Relaxed structures: Pnma Fe3C(010) on P-3m1 BaMg2As2(0001)

3 cells of Fe3C(010) on 4 of BaMg2As2(0001), with [001] along [11-20]; the film is strained by −0.2% and −1.6% in the plane and +0.9% along its normal. The learned potential PET-MAD placed the film on the substrate, for up to three pairs of terminations. DFT then relaxed up to 6 Å on each side of the interface, with the rest of the substrate held and the rest of the film rigid, and the same atoms of each slab alone.

The interface (24 As, 12 Ba, 24 C, 72 Fe and 24 Mg atoms), relaxed in r2SCAN+rVV10:
156
Lattice="4.468 0 0 0 15.4777 0 0 0 48" pbc="T T F"
Mg 2.23 1.292 6.658
Mg 4.464 5.161 6.658
Mg 2.23 9.03 6.658
Mg 4.464 12.9 6.658
As 4.465 2.58 7.235
As 2.231 6.449 7.235
As 4.465 10.319 7.235
As 2.231 14.188 7.235
Ba 0.002 0.005 9.432
Ba 2.236 3.874 9.432
Ba 0.002 7.744 9.432
Ba 2.236 11.613 9.432
As 2.234 1.29 11.538
As 0 5.159 11.538
As 2.234 9.029 11.538
As 0 12.898 11.538
Mg 0 2.58 12.336
Mg 2.234 6.449 12.336
Mg 0 10.319 12.336
Mg 2.234 14.188 12.336
Mg 2.234 1.29 14.234
Mg 0 5.159 14.234
Mg 2.234 9.029 14.234
Mg 0 12.898 14.234
As 0 2.58 15.032
As 2.234 6.449 15.032
As 0 10.319 15.032
As 2.234 14.188 15.032
Ba 0 0 17.149
Ba 2.234 3.869 17.149
Ba 0 7.739 17.149
Ba 2.234 11.608 17.149
As 2.234 1.29 19.267
As 0 5.159 19.267
As 2.234 9.029 19.267
As 0 12.898 19.267
Mg 0 2.58 20.065
Mg 2.234 6.449 20.065
Mg 0 10.319 20.065
Mg 2.234 14.188 20.065
Mg 2.234 1.29 21.963
Mg 0 5.159 21.963
Mg 2.234 9.029 21.963
Mg 0 12.898 21.963
As 0 2.58 22.761
As 2.234 6.449 22.761
As 0 10.319 22.761
As 2.234 14.188 22.761
Ba 2.197 11.598 24.735
Ba 2.23 3.925 24.777
Ba 0.11 7.729 24.812
Ba 4.389 0.031 25.258
As 2.6 9.043 26.829
As 4.216 12.733 26.926
As 4.204 5.3 26.977
Mg 0.461 10.168 27.644
Mg 1.998 6.611 27.814
As 2.148 0.896 27.939
Mg 1.912 13.51 27.927
Mg 1.042 3.381 28.092
Fe 4.036 14.333 29.212
Fe 3.007 9.223 29.321
Fe 4.261 1.323 29.406
Fe 3.328 4.363 29.389
Fe 4.245 6.629 29.45
Fe 4.145 11.923 29.474
Fe 2.107 2.308 30.193
Fe 1.643 15.177 30.195
Fe 0.985 9.947 30.321
Fe 1.221 4.867 30.355
Fe 1.924 7.369 30.356
Fe 1.949 12.694 30.374
Fe 4.292 2.977 31.336
Fe 3.636 0.331 31.441
C 0.894 1.257 31.442
Fe 4.172 8.167 31.425
C 2.492 3.822 31.51
Fe 3.437 5.577 31.513
C 2.388 8.986 31.482
Fe 3.349 10.725 31.513
C 0.692 11.571 31.5
Fe 4.249 13.336 31.476
C 0.704 6.424 31.608
C 2.509 14.142 31.712
Fe 2.044 2.277 32.706
Fe 1.209 10.033 32.739
Fe 1.271 15.208 32.728
Fe 1.211 4.833 32.761
Fe 1.981 7.455 32.772
Fe 1.995 12.557 32.783
Fe 4.223 1.497 33.541
Fe 3.475 4.059 33.535
Fe 4.222 6.664 33.56
Fe 3.466 9.233 33.558
Fe 4.219 11.814 33.552
Fe 3.464 14.401 33.583
Fe 1.998 0.797 34.793
C 3.005 2.534 34.793
Fe 1.221 3.377 34.793
C 0.213 5.113 34.793
Fe 1.998 5.957 34.793
C 3.005 7.693 34.793
Fe 1.221 8.536 34.793
C 0.213 10.273 34.793
Fe 1.998 11.116 34.793
C 3.005 12.852 34.793
Fe 1.221 13.696 34.793
C 0.213 15.432 34.793
Fe 4.234 1.504 36.034
Fe 3.452 4.083 36.034
Fe 4.234 6.663 36.034
Fe 3.452 9.242 36.034
Fe 4.234 11.822 36.034
Fe 3.452 14.402 36.034
Fe 2 2.276 36.841
Fe 1.218 4.855 36.841
Fe 2 7.435 36.841
Fe 1.218 10.015 36.841
Fe 2 12.594 36.841
Fe 1.218 15.174 36.841
Fe 3.455 0.402 38.083
C 0.771 1.246 38.083
Fe 4.232 2.982 38.083
C 2.447 3.825 38.083
Fe 3.455 5.561 38.083
C 0.771 6.405 38.083
Fe 4.232 8.141 38.083
C 2.447 8.985 38.083
Fe 3.455 10.721 38.083
C 0.771 11.564 38.083
Fe 4.232 13.3 38.083
C 2.447 14.144 38.083
Fe 2 2.276 39.325
Fe 1.218 4.855 39.325
Fe 2 7.435 39.325
Fe 1.218 10.015 39.325
Fe 2 12.594 39.325
Fe 1.218 15.174 39.325
Fe 4.234 1.504 40.132
Fe 3.452 4.083 40.132
Fe 4.234 6.663 40.132
Fe 3.452 9.242 40.132
Fe 4.234 11.822 40.132
Fe 3.452 14.402 40.132
Fe 1.998 0.797 41.374
C 3.005 2.534 41.374
Fe 1.221 3.377 41.374
C 0.213 5.113 41.374
Fe 1.998 5.957 41.374
C 3.005 7.693 41.374
Fe 1.221 8.536 41.374
C 0.213 10.273 41.374
Fe 1.998 11.116 41.374
C 3.005 12.852 41.374
Fe 1.221 13.696 41.374
C 0.213 15.432 41.374

The strained slab of Pnma Fe3C(010) alone (24 C and 72 Fe atoms), relaxed in r2SCAN+rVV10:
96
Lattice="4.468 0 0 0 15.4777 0 0 0 25.6" pbc="T T F"
Fe 4.037 1.564 6.864
Fe 3.187 4.146 6.862
Fe 4.037 6.724 6.864
Fe 3.187 9.305 6.862
Fe 4.037 11.883 6.864
Fe 3.187 14.465 6.862
Fe 1.749 2.284 7.69
Fe 1.009 4.862 7.69
Fe 1.749 7.444 7.69
Fe 1.009 10.021 7.69
Fe 1.749 12.603 7.69
Fe 1.009 15.18 7.69
Fe 3.225 0.439 8.839
Fe 4.002 3.018 8.836
Fe 3.225 5.598 8.839
Fe 4.002 8.177 8.836
Fe 3.225 10.757 8.839
Fe 4.002 13.337 8.836
C 0.532 1.275 8.97
C 2.228 3.855 8.972
C 0.532 6.434 8.97
C 2.228 9.014 8.972
C 0.532 11.594 8.97
C 2.228 14.174 8.972
Fe 1.77 2.317 10.137
Fe 0.99 4.897 10.136
Fe 1.77 7.476 10.137
Fe 0.99 10.056 10.136
Fe 1.77 12.636 10.137
Fe 0.99 15.215 10.136
Fe 3.988 1.525 10.943
Fe 3.239 4.104 10.943
Fe 3.988 6.684 10.943
Fe 3.239 9.264 10.943
Fe 3.988 11.843 10.943
Fe 3.239 14.423 10.943
Fe 1.768 0.826 12.179
C 2.776 2.562 12.179
Fe 0.991 3.406 12.179
C 4.452 5.142 12.179
Fe 1.768 5.985 12.179
C 2.776 7.722 12.179
Fe 0.991 8.565 12.179
C 4.452 10.301 12.179
Fe 1.768 11.145 12.179
C 2.776 12.881 12.179
Fe 0.991 13.724 12.179
C 4.452 15.46 12.179
Fe 4.005 1.532 13.421
Fe 3.223 4.112 13.421
Fe 4.005 6.692 13.421
Fe 3.223 9.271 13.421
Fe 4.005 11.851 13.421
Fe 3.223 14.43 13.421
Fe 1.771 2.304 14.228
Fe 0.989 4.884 14.228
Fe 1.771 7.464 14.228
Fe 0.989 10.043 14.228
Fe 1.771 12.623 14.228
Fe 0.989 15.203 14.228
Fe 3.225 0.431 15.47
C 0.542 1.274 15.47
Fe 4.002 3.011 15.47
C 2.218 3.854 15.47
Fe 3.225 5.59 15.47
C 0.542 6.434 15.47
Fe 4.002 8.17 15.47
C 2.218 9.013 15.47
Fe 3.225 10.749 15.47
C 0.542 11.593 15.47
Fe 4.002 13.329 15.47
C 2.218 14.172 15.47
Fe 1.771 2.304 16.712
Fe 0.989 4.884 16.712
Fe 1.771 7.464 16.712
Fe 0.989 10.043 16.712
Fe 1.771 12.623 16.712
Fe 0.989 15.203 16.712
Fe 4.005 1.532 17.519
Fe 3.223 4.112 17.519
Fe 4.005 6.692 17.519
Fe 3.223 9.271 17.519
Fe 4.005 11.851 17.519
Fe 3.223 14.43 17.519
Fe 1.768 0.826 18.761
C 2.776 2.562 18.761
Fe 0.991 3.406 18.761
C 4.452 5.142 18.761
Fe 1.768 5.985 18.761
C 2.776 7.722 18.761
Fe 0.991 8.565 18.761
C 4.452 10.301 18.761
Fe 1.768 11.145 18.761
C 2.776 12.881 18.761
Fe 0.991 13.724 18.761
C 4.452 15.46 18.761

The interface (24 As, 12 Ba, 24 C, 72 Fe and 24 Mg atoms), relaxed in r2SCAN+rVV10:
156
Lattice="4.468 0 0 0 15.4777 0 0 0 48" pbc="T T F"
Mg 2.23 1.292 6.575
Mg 4.464 5.161 6.575
Mg 2.23 9.03 6.575
Mg 4.464 12.9 6.575
As 4.465 2.58 7.152
As 2.231 6.449 7.152
As 4.465 10.319 7.152
As 2.231 14.188 7.152
Ba 0.002 0.005 9.349
Ba 2.236 3.874 9.349
Ba 0.002 7.744 9.349
Ba 2.236 11.613 9.349
As 2.234 1.29 11.455
As 0 5.159 11.455
As 2.234 9.029 11.455
As 0 12.898 11.455
Mg 0 2.58 12.254
Mg 2.234 6.449 12.254
Mg 0 10.319 12.254
Mg 2.234 14.188 12.254
Mg 2.234 1.29 14.151
Mg 0 5.159 14.151
Mg 2.234 9.029 14.151
Mg 0 12.898 14.151
As 0 2.58 14.949
As 2.234 6.449 14.949
As 0 10.319 14.949
As 2.234 14.188 14.949
Ba 0 0 17.067
Ba 2.234 3.869 17.067
Ba 0 7.739 17.067
Ba 2.234 11.608 17.067
As 2.234 1.29 19.184
As 0 5.159 19.184
As 2.234 9.029 19.184
As 0 12.898 19.184
Mg 0 2.58 19.982
Mg 2.234 6.449 19.982
Mg 0 10.319 19.982
Mg 2.234 14.188 19.982
Mg 2.234 1.29 21.88
Mg 0 5.159 21.88
Mg 2.234 9.029 21.88
Mg 0 12.898 21.88
As 0 2.58 22.678
As 2.234 6.449 22.678
As 0 10.319 22.678
As 2.234 14.188 22.678
Ba 4.342 0.045 24.743
Ba 2.214 3.876 24.69
Ba 2.209 11.616 24.67
Ba 0.107 7.836 25.023
As 1.925 1.486 26.9
As 2.603 6.067 26.927
As 2.19 9.467 27.05
As 3.147 13.504 27.044
Mg 0.057 11.097 27.711
Mg 4.203 2.736 27.844
Mg 0.836 14.645 27.833
Mg 0.396 5.808 28.071
Fe 2.226 7.576 29.005
Fe 2.01 2.263 29.224
Fe 2.74 4.821 29.17
Fe 2.651 10.103 29.243
Fe 2.252 12.61 29.194
Fe 2.957 15.312 29.22
Fe 0.571 4.223 30.226
Fe 0.524 9.425 30.184
Fe 4.367 12.047 30.249
Fe 4.287 1.645 30.335
C 1.545 6.001 30.286
C 3.295 3.375 30.419
Fe 4.23 6.854 30.359
C 3.263 8.599 30.409
Fe 0.709 14.553 30.418
C 1.595 0.806 30.523
C 1.563 11.156 30.534
C 3.389 13.757 30.496
Fe 2.042 7.543 31.503
Fe 2.043 2.41 31.625
Fe 2.803 4.997 31.566
Fe 2.835 10.137 31.63
Fe 2.088 12.741 31.622
Fe 2.883 15.301 31.628
Fe 0.615 0.613 32.427
Fe 4.298 3.21 32.381
Fe 0.581 5.759 32.374
Fe 4.312 8.351 32.372
Fe 0.578 10.955 32.402
Fe 4.312 13.505 32.429
Fe 2.852 1.326 33.65
C 1.04 2.158 33.626
Fe 2.049 3.903 33.636
C 3.846 4.733 33.628
Fe 2.829 6.477 33.596
C 1.026 7.3 33.614
Fe 2.053 9.031 33.622
C 3.854 9.877 33.621
Fe 2.843 11.625 33.643
C 1.058 12.469 33.65
Fe 2.054 14.215 33.634
C 3.852 15.051 33.632
Fe 0.601 0.605 34.872
Fe 4.288 3.185 34.872
Fe 0.601 5.764 34.872
Fe 4.288 8.344 34.872
Fe 0.601 10.924 34.872
Fe 4.288 13.503 34.872
Fe 2.054 2.413 35.679
Fe 2.835 4.992 35.679
Fe 2.054 7.572 35.679
Fe 2.835 10.152 35.679
Fe 2.054 12.731 35.679
Fe 2.835 15.311 35.679
C 1.606 0.863 36.921
Fe 4.29 1.707 36.921
C 3.283 3.443 36.921
Fe 0.599 4.286 36.921
C 1.606 6.022 36.921
Fe 4.29 6.866 36.921
C 3.283 8.602 36.921
Fe 0.599 9.445 36.921
C 1.606 11.182 36.921
Fe 4.29 12.025 36.921
C 3.283 13.761 36.921
Fe 0.599 14.605 36.921
Fe 2.054 2.413 38.163
Fe 2.835 4.992 38.163
Fe 2.054 7.572 38.163
Fe 2.835 10.152 38.163
Fe 2.054 12.731 38.163
Fe 2.835 15.311 38.163
Fe 0.601 0.605 38.97
Fe 4.288 3.185 38.97
Fe 0.601 5.764 38.97
Fe 4.288 8.344 38.97
Fe 0.601 10.924 38.97
Fe 4.288 13.503 38.97
Fe 2.833 1.312 40.212
C 1.049 2.155 40.212
Fe 2.056 3.891 40.212
C 3.84 4.734 40.212
Fe 2.833 6.471 40.212
C 1.049 7.314 40.212
Fe 2.056 9.05 40.212
C 3.84 9.894 40.212
Fe 2.833 11.63 40.212
C 1.049 12.473 40.212
Fe 2.056 14.21 40.212
C 3.84 15.053 40.212
Fe 0.601 0.605 41.453
Fe 4.288 3.185 41.453
Fe 0.601 5.764 41.453
Fe 4.288 8.344 41.453
Fe 0.601 10.924 41.453
Fe 4.288 13.503 41.453

The strained slab of Pnma Fe3C(010) alone (24 C and 72 Fe atoms), relaxed in r2SCAN+rVV10:
96
Lattice="4.468 0 0 0 15.4777 0 0 0 25.6" pbc="T T F"
Fe 1.984 2.388 6.767
Fe 2.888 4.967 6.767
Fe 1.984 7.547 6.767
Fe 2.888 10.127 6.767
Fe 1.984 12.706 6.767
Fe 2.888 15.286 6.767
Fe 4.267 1.686 7.778
Fe 0.605 4.265 7.778
Fe 4.267 6.845 7.778
Fe 0.605 9.425 7.778
Fe 4.267 12.004 7.778
Fe 0.605 14.584 7.778
C 1.55 0.826 7.915
C 3.321 3.406 7.915
C 1.55 5.985 7.915
C 3.321 8.565 7.915
C 1.55 11.145 7.915
C 3.321 13.725 7.915
Fe 2.029 2.42 9.142
Fe 2.843 5 9.142
Fe 2.029 7.58 9.142
Fe 2.843 10.159 9.142
Fe 2.029 12.739 9.142
Fe 2.843 15.318 9.142
Fe 0.586 0.599 9.909
Fe 4.285 3.179 9.909
Fe 0.586 5.759 9.909
Fe 4.285 8.338 9.909
Fe 0.586 10.918 9.909
Fe 4.285 13.497 9.909
Fe 2.834 1.301 11.171
C 1.023 2.134 11.161
Fe 2.038 3.88 11.171
C 3.848 4.713 11.161
Fe 2.834 6.46 11.171
C 1.023 7.293 11.161
Fe 2.038 9.039 11.171
C 3.848 9.872 11.161
Fe 2.834 11.619 11.171
C 1.023 12.452 11.161
Fe 2.038 14.199 11.171
C 3.848 15.032 11.161
Fe 0.593 0.596 12.396
Fe 4.279 3.175 12.396
Fe 0.593 5.755 12.396
Fe 4.279 8.335 12.396
Fe 0.593 10.914 12.396
Fe 4.279 13.494 12.396
Fe 2.045 2.403 13.204
Fe 2.827 4.983 13.204
Fe 2.045 7.563 13.204
Fe 2.827 10.142 13.204
Fe 2.045 12.722 13.204
Fe 2.827 15.301 13.204
C 1.598 0.854 14.445
Fe 4.281 1.697 14.445
C 3.274 3.433 14.445
Fe 0.59 4.277 14.445
C 1.598 6.013 14.445
Fe 4.281 6.856 14.445
C 3.274 8.592 14.445
Fe 0.59 9.436 14.445
C 1.598 11.172 14.445
Fe 4.281 12.015 14.445
C 3.274 13.752 14.445
Fe 0.59 14.595 14.445
Fe 2.045 2.403 15.687
Fe 2.827 4.983 15.687
Fe 2.045 7.563 15.687
Fe 2.827 10.142 15.687
Fe 2.045 12.722 15.687
Fe 2.827 15.301 15.687
Fe 0.593 0.596 16.494
Fe 4.279 3.175 16.494
Fe 0.593 5.755 16.494
Fe 4.279 8.335 16.494
Fe 0.593 10.914 16.494
Fe 4.279 13.494 16.494
Fe 2.824 1.302 17.736
C 1.04 2.145 17.736
Fe 2.047 3.882 17.736
C 3.832 4.725 17.736
Fe 2.824 6.461 17.736
C 1.04 7.305 17.736
Fe 2.047 9.041 17.736
C 3.832 9.884 17.736
Fe 2.824 11.62 17.736
C 1.04 12.464 17.736
Fe 2.047 14.2 17.736
C 3.832 15.043 17.736
Fe 0.593 0.596 18.978
Fe 4.279 3.175 18.978
Fe 0.593 5.755 18.978
Fe 4.279 8.335 18.978
Fe 0.593 10.914 18.978
Fe 4.279 13.494 18.978

The interface (24 As, 12 Ba, 24 C, 72 Fe and 24 Mg atoms), relaxed in r2SCAN+rVV10:
156
Lattice="4.468 0 0 0 15.4777 0 0 0 48" pbc="T T F"
Mg 2.23 1.292 6.517
Mg 4.464 5.161 6.517
Mg 2.23 9.03 6.517
Mg 4.464 12.9 6.517
As 4.465 2.58 7.094
As 2.231 6.449 7.094
As 4.465 10.319 7.094
As 2.231 14.188 7.094
Ba 0.002 0.005 9.291
Ba 2.236 3.874 9.291
Ba 0.002 7.744 9.291
Ba 2.236 11.613 9.291
As 2.234 1.29 11.397
As 0 5.159 11.397
As 2.234 9.029 11.397
As 0 12.898 11.397
Mg 0 2.58 12.195
Mg 2.234 6.449 12.195
Mg 0 10.319 12.195
Mg 2.234 14.188 12.195
Mg 2.234 1.29 14.093
Mg 0 5.159 14.093
Mg 2.234 9.029 14.093
Mg 0 12.898 14.093
As 0 2.58 14.891
As 2.234 6.449 14.891
As 0 10.319 14.891
As 2.234 14.188 14.891
Ba 0 0 17.009
Ba 2.234 3.869 17.009
Ba 0 7.739 17.009
Ba 2.234 11.608 17.009
As 2.234 1.29 19.126
As 0 5.159 19.126
As 2.234 9.029 19.126
As 0 12.898 19.126
Mg 0 2.58 19.924
Mg 2.234 6.449 19.924
Mg 0 10.319 19.924
Mg 2.234 14.188 19.924
Mg 2.234 1.29 21.822
Mg 0 5.159 21.822
Mg 2.234 9.029 21.822
Mg 0 12.898 21.822
As 0 2.58 22.62
As 2.234 6.449 22.62
As 0 10.319 22.62
As 2.234 14.188 22.62
Ba 0.051 7.769 24.729
Ba 2.28 11.671 24.736
Ba 4.429 15.453 24.7
Ba 2.302 3.844 24.774
As 2.067 1.185 26.769
As 2.193 9.136 26.756
As 0.319 13.017 26.953
As 0.885 5.241 27.304
Mg 4.279 10.501 27.554
Mg 2.629 14.242 27.744
Mg 4.149 2.178 27.831
Mg 3.294 6.902 27.905
Fe 1.615 1.119 29.379
Fe 0.768 3.84 29.525
Fe 1.392 6.289 29.535
Fe 0.773 8.835 29.526
Fe 0.615 13.946 29.48
Fe 1.603 11.444 29.576
C 4.378 0.246 29.76
C 2.357 2.82 29.84
C 4.37 10.543 29.801
C 2.394 13.164 29.832
C 2.38 7.903 29.856
C 4.267 5.396 29.984
Fe 3.781 1.851 30.604
Fe 2.959 14.775 30.607
Fe 2.923 4.392 30.73
Fe 2.999 9.548 30.652
Fe 3.77 12.142 30.681
Fe 3.721 7 30.753
Fe 0.778 0.06 31.581
Fe 1.482 2.596 31.616
Fe 1.462 7.814 31.649
Fe 0.792 10.381 31.622
Fe 1.487 12.981 31.619
Fe 0.751 5.209 31.683
Fe 2.973 0.754 32.74
Fe 3.757 3.316 32.776
Fe 2.944 5.92 32.819
Fe 3.744 8.507 32.793
Fe 2.97 11.076 32.756
Fe 3.75 13.671 32.751
C 0.306 1.558 32.851
C 1.953 4.132 32.855
C 0.284 6.735 32.88
C 1.947 9.319 32.883
C 0.3 11.909 32.854
C 1.946 14.482 32.859
Fe 0.727 0.033 34.068
Fe 1.523 2.602 34.078
Fe 0.728 5.179 34.098
Fe 1.508 7.775 34.089
Fe 0.728 10.363 34.075
Fe 1.521 12.937 34.074
Fe 3.749 1.834 34.869
Fe 2.967 4.414 34.869
Fe 3.749 6.994 34.869
Fe 2.967 9.573 34.869
Fe 3.749 12.153 34.869
Fe 2.967 14.732 34.869
C 4.196 0.285 36.111
Fe 1.512 1.128 36.111
C 2.52 2.864 36.111
Fe 0.735 3.708 36.111
C 4.196 5.444 36.111
Fe 1.512 6.287 36.111
C 2.52 8.024 36.111
Fe 0.735 8.867 36.111
C 4.196 10.603 36.111
Fe 1.512 11.447 36.111
C 2.52 13.183 36.111
Fe 0.735 14.026 36.111
Fe 3.749 1.834 37.352
Fe 2.967 4.414 37.352
Fe 3.749 6.994 37.352
Fe 2.967 9.573 37.352
Fe 3.749 12.153 37.352
Fe 2.967 14.732 37.352
Fe 0.733 0.027 38.16
Fe 1.515 2.606 38.16
Fe 0.733 5.186 38.16
Fe 1.515 7.766 38.16
Fe 0.733 10.345 38.16
Fe 1.515 12.925 38.16
Fe 2.969 0.733 39.401
C 0.286 1.576 39.401
Fe 3.746 3.313 39.401
C 1.962 4.156 39.401
Fe 2.969 5.892 39.401
C 0.286 6.736 39.401
Fe 3.746 8.472 39.401
C 1.962 9.315 39.401
Fe 2.969 11.052 39.401
C 0.286 11.895 39.401
Fe 3.746 13.631 39.401
C 1.962 14.475 39.401
Fe 0.733 0.027 40.643
Fe 1.515 2.606 40.643
Fe 0.733 5.186 40.643
Fe 1.515 7.766 40.643
Fe 0.733 10.345 40.643
Fe 1.515 12.925 40.643
Fe 3.749 1.834 41.45
Fe 2.967 4.414 41.45
Fe 3.749 6.994 41.45
Fe 2.967 9.573 41.45
Fe 3.749 12.153 41.45
Fe 2.967 14.732 41.45

The strained slab of Pnma Fe3C(010) alone (24 C and 72 Fe atoms), relaxed in r2SCAN+rVV10:
96
Lattice="4.468 0 0 0 15.4777 0 0 0 25.6" pbc="T T F"
Fe 1.583 1.098 6.904
Fe 0.693 3.677 6.903
Fe 1.583 6.257 6.904
Fe 0.693 8.837 6.903
Fe 1.583 11.416 6.904
Fe 0.693 13.996 6.903
C 4.349 0.256 7.09
C 2.395 2.835 7.091
C 4.349 5.415 7.09
C 2.395 7.995 7.09
C 4.349 10.574 7.09
C 2.395 13.154 7.09
Fe 3.766 1.841 7.937
Fe 2.978 4.421 7.936
Fe 3.766 7.001 7.937
Fe 2.978 9.58 7.936
Fe 3.766 12.16 7.937
Fe 2.978 14.74 7.936
Fe 0.782 0.067 8.943
Fe 1.493 2.647 8.943
Fe 0.782 5.226 8.943
Fe 1.493 7.806 8.943
Fe 0.782 10.385 8.943
Fe 1.493 12.965 8.943
Fe 2.985 0.754 10.063
Fe 3.758 3.334 10.064
Fe 2.985 5.914 10.063
Fe 3.758 8.493 10.064
Fe 2.985 11.073 10.063
Fe 3.758 13.653 10.064
C 0.312 1.582 10.186
C 1.963 4.162 10.187
C 0.312 6.742 10.186
C 1.963 9.321 10.187
C 0.312 11.901 10.186
C 1.963 14.48 10.187
Fe 0.743 0.037 11.395
Fe 1.532 2.617 11.395
Fe 0.743 5.197 11.395
Fe 1.532 7.776 11.395
Fe 0.743 10.356 11.395
Fe 1.532 12.935 11.395
Fe 3.762 1.838 12.179
Fe 2.981 4.418 12.179
Fe 3.762 6.997 12.179
Fe 2.981 9.577 12.179
Fe 3.762 12.156 12.179
Fe 2.981 14.736 12.179
C 4.21 0.288 13.421
Fe 1.526 1.132 13.421
C 2.533 2.868 13.421
Fe 0.749 3.711 13.421
C 4.21 5.448 13.421
Fe 1.526 6.291 13.421
C 2.533 8.027 13.421
Fe 0.749 8.871 13.421
C 4.21 10.607 13.421
Fe 1.526 11.45 13.421
C 2.533 13.187 13.421
Fe 0.749 14.03 13.421
Fe 3.762 1.838 14.663
Fe 2.981 4.418 14.663
Fe 3.762 6.997 14.663
Fe 2.981 9.577 14.663
Fe 3.762 12.156 14.663
Fe 2.981 14.736 14.663
Fe 0.747 0.031 15.47
Fe 1.528 2.61 15.47
Fe 0.747 5.19 15.47
Fe 1.528 7.769 15.47
Fe 0.747 10.349 15.47
Fe 1.528 12.929 15.47
Fe 2.983 0.737 16.712
C 0.299 1.58 16.712
Fe 3.76 3.316 16.712
C 1.976 4.16 16.712
Fe 2.983 5.896 16.712
C 0.299 6.739 16.712
Fe 3.76 8.476 16.712
C 1.976 9.319 16.712
Fe 2.983 11.055 16.712
C 0.299 11.899 16.712
Fe 3.76 13.635 16.712
C 1.976 14.478 16.712
Fe 0.747 0.031 17.953
Fe 1.528 2.61 17.953
Fe 0.747 5.19 17.953
Fe 1.528 7.769 17.953
Fe 0.747 10.349 17.953
Fe 1.528 12.929 17.953
Fe 3.762 1.838 18.761
Fe 2.981 4.418 18.761
Fe 3.762 6.997 18.761
Fe 2.981 9.577 18.761
Fe 3.762 12.156 18.761
Fe 2.981 14.736 18.761
